Relaxed structures: NiCu3Al6

Films of NiCu3Al6 with (11-20) faces were cut to different thicknesses. Each has the bulk's composition, and bare surfaces. The in-plane lattice was held at the bulk's, and all atoms relaxed.

NiCu3Al6 (P3m1), relaxed in PBEsol (VASP):
{"group": "P3m1", "cell": {"a": 4.089, "c": 9.83}, "sites": [["Al", "1a", 0, 0, 0.2455], ["Al", "1a", 0, 0, 0.756], ["Al", "1b", "1/3", "2/3", 0.3946], ["Al", "1b", "1/3", "2/3", 0.8992], ["Al", "1c", "2/3", "1/3", 0.0553], ["Al", "1c", "2/3", "1/3", 0.5754], ["Cu", "1a", 0, 0, 0.4969], ["Cu", "1b", "1/3", "2/3", 0.1478], ["Cu", "1b", "1/3", "2/3", 0.6492], ["Ni", "1a", 0, 0, 0.9997]]}

The (11-20) surface of NiCu3Al6 (P3m1), 4.1 Å film, relaxed in r2SCAN (VASP):
20
Lattice="9.8306 0 0 0 7.0828 0 0 0 15.0444" pbc="T T F"
Al 9.217 5.847 6.441
Al 4.167 5.913 6.419
Cu 3.494 1.241 6.471
Cu 8.401 1.191 6.479
Cu 4.911 3.502 6.47
Al 5.932 1.182 6.579
Al 1.018 1.257 6.62
Al 7.425 3.506 6.57
Ni 9.828 3.494 6.611
Al 2.431 3.559 6.551
Al 1.018 4.798 8.425
Ni 9.828 7.035 8.433
Al 2.431 0.018 8.493
Al 5.932 4.723 8.465
Al 7.425 7.048 8.474
Al 9.217 2.306 8.604
Al 4.167 2.372 8.625
Cu 8.401 4.732 8.565
Cu 3.494 4.783 8.573
Cu 4.911 7.044 8.574

The (11-20) surface of NiCu3Al6 (P3m1), 4.1 Å film, relaxed in PBEsol (VASP):
20
Lattice="9.83 0 0 0 7.082 0 0 0 15.0444" pbc="T T F"
Al 9.23 5.844 6.422
Al 4.161 5.913 6.403
Cu 8.405 1.198 6.494
Cu 3.499 1.25 6.478
Cu 4.902 3.494 6.479
Al 2.424 3.567 6.536
Al 5.937 1.176 6.571
Al 1.024 1.251 6.605
Al 7.417 3.509 6.56
Ni 9.822 3.488 6.621
Al 1.024 4.792 8.439
Ni 9.822 7.029 8.424
Al 2.424 0.026 8.509
Al 5.937 4.717 8.474
Al 7.417 7.05 8.484
Al 9.23 2.303 8.623
Al 4.161 2.372 8.642
Cu 8.405 4.738 8.551
Cu 3.499 4.791 8.566
Cu 4.902 7.035 8.565

The (11-20) surface of NiCu3Al6 (P3m1), 6.1 Å film, relaxed in r2SCAN (VASP):
30
Lattice="9.8306 0 0 0 7.0828 0 0 0 17.0888" pbc="T T F"
Al 4.196 5.91 6.358
Cu 3.482 1.207 6.514
Al 5.937 1.191 6.513
Cu 8.404 1.165 6.544
Cu 4.908 3.529 6.515
Al 7.416 3.516 6.476
Al 2.403 3.578 6.468
Al 9.316 5.86 6.453
Al 1.013 1.264 6.571
Ni 9.814 3.526 6.616
Al 9.206 2.34 8.544
Al 4.146 2.369 8.544
Al 1.011 4.692 8.544
Al 5.937 4.701 8.544
Cu 8.368 4.748 8.544
Cu 3.478 4.784 8.544
Ni 0.001 7.028 8.544
Cu 4.916 7.03 8.544
Al 2.412 7.065 8.544
Al 7.394 7.074 8.544
Cu 8.404 1.165 10.545
Al 1.013 1.264 10.517
Ni 9.814 3.526 10.473
Cu 3.482 1.207 10.574
Al 5.937 1.191 10.576
Cu 4.908 3.529 10.574
Al 7.416 3.516 10.612
Al 2.403 3.578 10.621
Al 9.316 5.86 10.636
Al 4.196 5.91 10.73

The (11-20) surface of NiCu3Al6 (P3m1), 6.1 Å film, relaxed in PBEsol (VASP):
30
Lattice="9.83 0 0 0 7.082 0 0 0 17.0888" pbc="T T F"
Al 4.194 5.91 6.351
Al 9.323 5.861 6.445
Cu 3.485 1.212 6.505
Al 5.942 1.188 6.515
Cu 8.406 1.167 6.537
Cu 4.901 3.522 6.514
Al 7.413 3.523 6.474
Al 2.399 3.588 6.453
Al 1.018 1.264 6.574
Ni 9.81 3.522 6.618
Al 9.191 2.336 8.544
Al 4.128 2.366 8.544
Al 1.019 4.683 8.544
Al 5.943 4.694 8.544
Cu 3.489 4.786 8.544
Cu 8.38 4.75 8.544
Cu 4.907 7.024 8.544
Ni 9.826 7.025 8.544
Al 2.41 7.062 8.544
Al 7.392 7.071 8.544
Al 1.018 1.264 10.515
Ni 9.81 3.522 10.471
Cu 3.485 1.212 10.583
Al 5.942 1.188 10.574
Cu 8.406 1.167 10.551
Cu 4.901 3.522 10.575
Al 7.413 3.523 10.615
Al 2.399 3.588 10.635
Al 9.323 5.861 10.644
Al 4.194 5.91 10.738

The (11-20) surface of NiCu3Al6 (P3m1), 8.2 Å film, relaxed in r2SCAN (VASP):
40
Lattice="9.8306 0 0 0 7.0828 0 0 0 19.1331" pbc="T T F"
Al 4.195 5.91 6.332
Al 2.415 3.587 6.444
Al 9.317 5.87 6.432
Cu 3.478 1.2 6.476
Al 5.924 1.178 6.458
Cu 8.409 1.171 6.537
Al 1 1.264 6.491
Cu 4.908 3.534 6.475
Al 7.428 3.505 6.456
Ni 9.816 3.532 6.623
Al 2.402 0.009 8.475
Al 7.388 0.004 8.499
Al 4.172 2.369 8.491
Al 1.01 4.701 8.528
Al 5.932 4.701 8.482
Al 9.282 2.338 8.552
Cu 8.373 4.728 8.575
Cu 3.472 4.768 8.576
Cu 4.914 7.05 8.576
Ni 9.818 7.048 8.571
Al 1.01 1.16 10.605
Cu 3.472 1.227 10.557
Cu 8.373 1.187 10.559
Cu 4.914 3.508 10.557
Al 7.388 3.546 10.634
Ni 9.818 3.506 10.562
Al 4.172 5.91 10.642
Al 9.282 5.879 10.581
Al 5.932 1.16 10.651
Al 2.402 3.551 10.658
Ni 9.816 7.074 12.51
Cu 8.409 4.712 12.596
Al 1 4.806 12.642
Al 2.415 0.045 12.689
Al 9.317 2.328 12.701
Cu 3.478 4.741 12.657
Al 5.924 4.72 12.675
Al 7.428 7.046 12.677
Cu 4.908 7.076 12.658
Al 4.195 2.368 12.801

The (11-20) surface of NiCu3Al6 (P3m1), 8.2 Å film, relaxed in PBEsol (VASP):
40
Lattice="9.83 0 0 0 7.082 0 0 0 19.1331" pbc="T T F"
Al 4.194 5.909 6.319
Al 2.409 3.595 6.435
Al 9.323 5.871 6.42
Cu 3.481 1.205 6.47
Al 5.93 1.174 6.456
Cu 8.411 1.173 6.534
Al 1.004 1.263 6.487
Cu 4.901 3.528 6.473
Al 7.424 3.511 6.453
Ni 9.813 3.531 6.623
Al 2.399 0.009 8.473
Al 7.385 0.006 8.503
Al 4.164 2.367 8.492
Al 1.016 4.695 8.533
Al 5.937 4.696 8.485
Al 9.274 2.336 8.553
Cu 8.382 4.731 8.567
Cu 3.481 4.768 8.571
Cu 4.905 7.044 8.571
Ni 9.812 7.045 8.569
Al 1.016 1.154 10.6
Cu 3.481 1.227 10.562
Al 5.937 1.155 10.648
Cu 8.382 1.19 10.567
Cu 4.905 3.503 10.562
Al 7.385 3.547 10.63
Ni 9.812 3.504 10.564
Al 4.164 5.908 10.641
Al 9.274 5.877 10.58
Al 2.399 3.55 10.66
Ni 9.813 7.072 12.51
Cu 8.411 4.714 12.599
Al 1.004 4.804 12.646
Al 2.409 0.054 12.698
Al 9.323 2.33 12.713
Cu 3.481 4.746 12.664
Al 5.93 4.715 12.677
Cu 4.901 7.069 12.66
Al 7.424 7.052 12.68
Al 4.194 2.368 12.814
